Relaxed crystal structures

Mg7CdO8 (P4/mmm), relaxed in HSE06:
{"group": "P4/mmm", "cell": {"a": 4.3, "c": 8.572}, "sites": [["Cd", "1a", 0, 0, 0], ["Mg", "1c", 0.5, 0.5, 0], ["Mg", "4i", 0, 0.5, 0.2557], ["Mg", "1b", 0, 0, 0.5], ["Mg", "1d", 0.5, 0.5, 0.5], ["O", "2f", 0, 0.5, 0], ["O", "2g", 0, 0, 0.2667], ["O", "2h", 0.5, 0.5, 0.2494], ["O", "2e", 0, 0.5, 0.5]]}

Mg15CdO16 (P4/mmm), relaxed in HSE06:
{"group": "P4/mmm", "cell": {"a": 4.253, "c": 16.977}, "sites": [["Cd", "1a", 0, 0, 0], ["Mg", "1c", 0.5, 0.5, 0], ["Mg", "4i", 0, 0.5, 0.1303], ["Mg", "2g", 0, 0, 0.2553], ["Mg", "2h", 0.5, 0.5, 0.2537], ["Mg", "4i", 0, 0.5, 0.3771], ["Mg", "1b", 0, 0, 0.5], ["Mg", "1d", 0.5, 0.5, 0.5], ["O", "2f", 0, 0.5, 0], ["O", "2g", 0, 0, 0.1362], ["O", "2h", 0.5, 0.5, 0.1267], ["O", "4i", 0, 0.5, 0.2541], ["O", "2g", 0, 0, 0.3774], ["O", "2h", 0.5, 0.5, 0.377], ["O", "2e", 0, 0.5, 0.5]]}

Mg6CdZnO8 (Fm-3m), relaxed in HSE06:
{"group": "Fm-3m", "cell": {"a": 8.598}, "sites": [["Cd", "4a", 0, 0, 0], ["Zn", "4b", 0.5, 0.5, 0.5], ["Mg", "24d", 0, 0.25, 0.25], ["O", "24e", 0.2581, 0, 0], ["O", "8c", 0.25, 0.25, 0.25]]}

Mg15CdO16 (Im-3m), relaxed in HSE06:
{"group": "Im-3m", "cell": {"a": 8.487}, "sites": [["Cd", "2a", 0, 0, 0], ["Mg", "6b", 0, 0.5, 0.5], ["Mg", "24h", 0, 0.2522, 0.2522], ["O", "12e", 0.2628, 0, 0], ["O", "12d", 0.25, 0, 0.5], ["O", "8c", 0.25, 0.25, 0.25]]}

Mg15CdO16 (Cmmm), relaxed in HSE06:
{"group": "Cmmm", "cell": {"a": 16.977, "b": 12.012, "c": 2.995}, "sites": [["Cd", "2a", 0, 0, 0], ["Mg", "2b", 0.5, 0, 0], ["Mg", "4e", 0.25, 0.25, 0], ["Mg", "4g", 0.2518, 0, 0], ["Mg", "4i", 0, 0.2556, 0], ["Mg", "8q", 0.1274, 0.1279, 0.5], ["Mg", "8q", 0.3746, 0.1245, 0.5], ["O", "4g", 0.1315, 0, 0], ["O", "4g", 0.375, 0, 0], ["O", "8p", 0.126, 0.2511, 0], ["O", "4j", 0, 0.1404, 0.5], ["O", "4j", 0, 0.3778, 0.5], ["O", "8q", 0.2509, 0.1256, 0.5]]}

Mg15CdO16 (R-3m), relaxed in HSE06:
{"group": "R-3m", "cell": {"a": 2.991, "c": 117.831}, "sites": [["Cd", "3a", 0, 0, 0], ["Mg", "3b", 0, 0, 0.5], ["Mg", "6c", 0, 0, 0.6895], ["Mg", "6c", 0, 0, 0.3767], ["Mg", "6c", 0, 0, 0.0639], ["Mg", "6c", 0, 0, 0.7511], ["Mg", "6c", 0, 0, 0.4384], ["Mg", "6c", 0, 0, 0.1256], ["Mg", "6c", 0, 0, 0.8128], ["O", "6c", 0, 0, 0.3462], ["O", "6c", 0, 0, 0.0331], ["O", "6c", 0, 0, 0.7203], ["O", "6c", 0, 0, 0.4075], ["O", "6c", 0, 0, 0.0948], ["O", "6c", 0, 0, 0.782], ["O", "6c", 0, 0, 0.4692], ["O", "6c", 0, 0, 0.1564]]}
